Relaxed structures: amorphous Ge2Nb2O9 on 4H-SiC

The learned potential PET-MAD made the insulator by melting and quenching. DFT then relaxed each cell, the stacks only partly.

A periodic stack with two interfaces, and hydrogen caps where the channel is cut (C120Ge16H24Nb16O84Si120), relaxed in r2SCAN:
380
Lattice="9.2284 5.328 0 -9.2284 5.328 0 0 0 50.5232" pbc="T T T"
Si -1.544 2.656 0.005
Si 3.041 5.32 -0.004
Si -1.552 7.986 0.026
Si 4.613 7.984 0.026
Si 1.53 2.642 0.058
Si 4.608 2.679 0.057
Si 6.155 5.302 0.057
C -7.716 4.459 0.541
C -0.011 1.776 0.648
C -1.566 4.449 0.562
C 4.594 4.457 0.627
C -6.146 7.089 0.618
C -0.005 7.087 0.566
C 3.055 7.102 0.599
C 6.15 7.085 0.631
C -4.618 4.42 0.659
C 1.528 4.428 0.667
C -3.087 7.111 0.655
C -1.544 9.751 0.665
Si -0.002 1.774 2.518
Si -7.696 4.445 2.475
Si -4.614 4.436 2.518
Si -1.544 4.441 2.487
Si 1.535 4.439 2.526
Si 4.61 4.445 2.522
Si -6.149 7.098 2.512
Si -3.078 7.103 2.523
Si 0 7.099 2.491
Si 3.069 7.103 2.5
Si 6.154 7.099 2.518
Si -1.536 9.765 2.527
C -1.538 0.888 3.142
C 1.538 0.888 3.142
C -6.152 3.552 3.142
C -3.076 3.552 3.142
C 0 3.552 3.142
C 3.076 3.552 3.142
C 6.152 3.552 3.142
C -4.614 6.216 3.142
C -1.538 6.216 3.142
C 1.538 6.216 3.142
C 4.614 6.216 3.142
C 0 8.88 3.142
Si -1.538 0.888 5.036
Si 1.538 0.888 5.036
Si -6.152 3.552 5.036
Si -3.076 3.552 5.036
Si 0 3.552 5.036
Si 3.076 3.552 5.036
Si 6.152 3.552 5.036
Si -4.614 6.216 5.036
Si -1.538 6.216 5.036
Si 1.538 6.216 5.036
Si 4.614 6.216 5.036
Si 0 8.88 5.036
C -3.076 1.776 5.666
C 0 1.776 5.666
C 3.076 1.776 5.666
C -7.69 4.44 5.666
C -4.614 4.44 5.666
C -1.538 4.44 5.666
C 1.538 4.44 5.666
C 4.614 4.44 5.666
C 7.69 4.44 5.666
C -3.076 7.104 5.666
C 0 7.104 5.666
C 3.076 7.104 5.666
Si -3.076 1.776 7.554
Si 0 1.776 7.554
Si 3.076 1.776 7.554
Si -7.69 4.44 7.554
Si -4.614 4.44 7.554
Si -1.538 4.44 7.554
Si 1.538 4.44 7.554
Si 4.614 4.44 7.554
Si 7.69 4.44 7.554
Si -3.076 7.104 7.554
Si 0 7.104 7.554
Si 3.076 7.104 7.554
C 0 0 8.178
C -4.614 2.664 8.178
C -1.538 2.664 8.178
C 1.538 2.664 8.178
C 4.614 2.664 8.178
C -6.152 5.328 8.178
C -3.076 5.328 8.178
C 0 5.328 8.178
C 3.076 5.328 8.178
C 6.152 5.328 8.178
C -1.538 7.992 8.178
C 1.538 7.992 8.178
Si 0 0 10.071
Si -4.614 2.664 10.071
Si -1.538 2.664 10.071
Si 1.538 2.664 10.071
Si 4.614 2.664 10.071
Si -6.152 5.328 10.071
Si -3.076 5.328 10.071
Si 0 5.328 10.071
Si 3.076 5.328 10.071
Si 6.152 5.328 10.071
Si -1.538 7.992 10.071
Si 1.538 7.992 10.071
C -3.076 1.776 10.702
C 0 1.776 10.702
C 3.076 1.776 10.702
C -7.69 4.44 10.702
C -4.614 4.44 10.702
C -1.538 4.44 10.702
C 1.538 4.44 10.702
C 4.614 4.44 10.702
C 7.69 4.44 10.702
C -3.076 7.104 10.702
C 0 7.104 10.702
C 3.076 7.104 10.702
H -3.076 1.776 11.772
H 0 1.776 11.772
H 3.076 1.776 11.772
H -7.69 4.44 11.772
H -4.614 4.44 11.772
H -1.538 4.44 11.772
H 1.538 4.44 11.772
H 4.614 4.44 11.772
H 7.69 4.44 11.772
H -3.076 7.104 11.772
H 0 7.104 11.772
H 3.076 7.104 11.772
H -3.076 1.776 15.632
H 0 1.776 15.632
H 3.076 1.776 15.632
H -7.69 4.44 15.632
H -4.614 4.44 15.632
H -1.538 4.44 15.632
H 1.538 4.44 15.632
H 4.614 4.44 15.632
H 7.69 4.44 15.632
H -3.076 7.104 15.632
H 0 7.104 15.632
H 3.076 7.104 15.632
C -3.076 1.776 16.702
C 0 1.776 16.702
C 3.076 1.776 16.702
C -7.69 4.44 16.702
C -4.614 4.44 16.702
C -1.538 4.44 16.702
C 1.538 4.44 16.702
C 4.614 4.44 16.702
C 7.69 4.44 16.702
C -3.076 7.104 16.702
C 0 7.104 16.702
C 3.076 7.104 16.702
Si 0 0 17.333
Si -4.614 2.664 17.333
Si -1.538 2.664 17.333
Si 1.538 2.664 17.333
Si 4.614 2.664 17.333
Si -6.152 5.328 17.333
Si -3.076 5.328 17.333
Si 0 5.328 17.333
Si 3.076 5.328 17.333
Si 6.152 5.328 17.333
Si -1.538 7.992 17.333
Si 1.538 7.992 17.333
C 0 0 19.227
C -4.614 2.664 19.227
C -1.538 2.664 19.227
C 1.538 2.664 19.227
C 4.614 2.664 19.227
C -6.152 5.328 19.227
C -3.076 5.328 19.227
C 0 5.328 19.227
C 3.076 5.328 19.227
C 6.152 5.328 19.227
C -1.538 7.992 19.227
C 1.538 7.992 19.227
Si -3.076 1.776 19.85
Si 0 1.776 19.85
Si 3.076 1.776 19.85
Si -7.69 4.44 19.85
Si -4.614 4.44 19.85
Si -1.538 4.44 19.85
Si 1.538 4.44 19.85
Si 4.614 4.44 19.85
Si 7.69 4.44 19.85
Si -3.076 7.104 19.85
Si 0 7.104 19.85
Si 3.076 7.104 19.85
C -3.076 1.776 21.738
C 0 1.776 21.738
C 3.076 1.776 21.738
C -7.69 4.44 21.738
C -4.614 4.44 21.738
C -1.538 4.44 21.738
C 1.538 4.44 21.738
C 4.614 4.44 21.738
C 7.69 4.44 21.738
C -3.076 7.104 21.738
C 0 7.104 21.738
C 3.076 7.104 21.738
Si -1.538 0.888 22.368
Si 1.538 0.888 22.368
Si -6.152 3.552 22.368
Si -3.076 3.552 22.368
Si 0 3.552 22.368
Si 3.076 3.552 22.368
Si 6.152 3.552 22.368
Si -4.614 6.216 22.368
Si -1.538 6.216 22.368
Si 1.538 6.216 22.368
Si 4.614 6.216 22.368
Si 0 8.88 22.368
C -1.538 0.888 24.262
C 1.538 0.888 24.262
C -6.152 3.552 24.262
C -3.076 3.552 24.262
C 0 3.552 24.262
C 3.076 3.552 24.262
C 6.152 3.552 24.262
C -4.614 6.216 24.262
C -1.538 6.216 24.262
C 1.538 6.216 24.262
C 4.614 6.216 24.262
C 0 8.88 24.262
Si -3.068 1.776 24.91
Si 0.006 1.777 24.866
Si -4.617 4.439 24.884
Si -1.541 4.437 24.896
Si 1.54 4.443 24.902
Si 4.62 4.429 24.895
Si 7.689 4.447 24.862
Si -6.143 7.103 24.906
Si -3.073 7.108 24.885
Si -0.001 7.104 24.87
Si 3.076 7.111 24.915
Si 1.532 9.755 24.882
C 0.035 1.784 26.722
C 7.692 4.474 26.727
C -0.009 7.103 26.727
C -3.049 1.781 26.835
C -1.547 4.434 26.796
C 4.632 4.413 26.798
C -4.622 4.452 26.76
C 1.55 4.456 26.825
C -6.125 7.097 26.826
C -3.051 7.122 26.771
C 3.09 7.122 26.842
C 1.516 9.735 26.764
Si 0.009 0.02 27.321
Si -1.511 8.039 27.33
Si -4.58 2.704 27.431
Si -1.467 2.663 27.419
Si 1.554 2.659 27.393
Si -6.188 5.292 27.367
Si -3.089 5.35 27.383
Si -0.023 5.349 27.381
Si 3.116 5.333 27.394
Si 6.165 5.318 27.394
Si -4.566 7.96 27.471
Si 1.493 7.959 27.453
O -0.08 0.114 28.974
O -1.161 2.64 29.032
O 1.489 2.622 29.03
O -6.394 5.163 28.964
O 3.354 5.309 29.033
O -3.212 5.434 28.993
O -0.114 5.5 29.011
O -1.404 8.263 28.957
O -4.45 2.854 29.054
O 6.183 5.194 29.068
O 1.258 7.797 29.071
O -4.421 7.93 29.169
Nb 7.903 4.638 30.283
Ge -3.638 6.636 30.279
Nb -0.134 6.949 30.261
Nb 0.184 2.177 30.371
Nb 4.534 5.003 30.463
Ge -6.536 5.133 30.673
O -1.925 6.636 30.827
Nb -4.023 3.28 30.891
O -4.748 5.231 30.938
O -1.064 0.927 31.176
O 1.605 1.012 31.192
O -2.363 3.465 31.162
O 4.751 6.641 31.176
O -0.257 8.81 31.173
O 6.265 4.312 31.471
O 2.53 8.89 31.477
O 3.232 4.355 31.611
O 0.827 6.101 31.631
O 0.52 3.51 31.668
O -4.248 7.453 31.795
Nb 1.645 4.664 32.697
Ge -3.169 8.393 32.769
O -4.578 3.455 32.868
O 2.815 6.338 33.255
Nb 2.681 8.116 33.283
O -1.769 7.576 33.367
O 2.347 3.13 33.808
O 0.954 8.415 33.87
O 5.095 3.702 34.12
O -4.777 6.085 34.237
Ge -4.288 4.392 34.365
O 0.758 5.114 34.407
O 7.872 4.631 34.46
Ge -0.686 8.362 34.523
O -2.662 4.36 34.827
O -1.694 1.88 35.007
Nb 3.414 2.178 34.972
O -5.728 3.491 34.991
O 4.353 6.142 35.636
Ge 5.136 4.607 35.719
O -0.636 7.211 35.843
Ge 7.934 5.744 35.925
O -6.913 6.47 35.959
Ge -2.067 3.215 36.144
Nb 0.479 5.657 36.147
O 4.121 3.296 36.369
O 0.25 10.306 36.414
O 1.955 6.8 36.555
O -0.943 4.479 36.711
O 6.561 4.837 36.693
O -3.704 3.052 36.86
Nb 3.792 7.509 36.954
O -1.15 1.816 37.342
O 1.569 4.347 37.384
Nb -7.553 5.39 37.587
O -6.473 3.92 37.686
O 2.544 1.676 38.406
O 4.196 6.581 38.434
Nb 2.035 3.396 38.866
O -8.845 5.539 39.002
Ge -0.802 1.555 39.069
O 0.296 2.883 39.605
O 3.441 4.274 39.72
O 6.891 6.522 39.784
Nb 5.077 5.632 40.102
O 6.04 4.36 41.241
O 4.391 6.646 41.25
Nb 6.688 4.451 43.04
O 8.465 5.123 43.571
O 5.61 5.492 43.823
O -2.712 8.122 44.005
O 1.455 1.634 44.743
O 3.933 3.074 44.903
Nb 0.278 0.221 45.095
Ge -3.668 8.161 45.469
O 1.083 9.353 45.746
Ge 2.596 2.442 45.855
O -0.714 0.807 46.463
O 1.761 3.838 46.515
O 6.242 4.098 46.521
O 0.774 6.509 46.481
O 3.431 7.391 46.522
O -4.296 4.326 46.672
O -6.038 6.435 46.738
O -3.46 7.029 46.842
O 6.25 6.978 46.843
Nb 1.675 7.877 46.948
Ge -4.297 2.68 47.242
Ge -4.653 5.723 47.703
Ge -1.718 1.033 47.99
Ge -3.061 8.6 48.08
Ge 1.548 4.297 48.184
O 0.142 5.131 48.844
O 1.511 8.031 48.831
O -1.579 2.551 48.896
O 1.549 2.712 48.946
O 4.687 2.784 48.919
O 2.909 5.215 48.864
O 6.251 5.163 48.883
O -5.961 5.261 48.882
O -3.287 5.494 48.889
O 8.88 5.467 48.862
O 4.598 7.922 48.944
O -1.628 8.036 48.89
Si -6.123 5.307 50.49
Si -3.134 5.349 50.497
Si 0.002 5.29 50.489
Si 9.163 5.353 50.472
Si 1.526 8.002 50.473
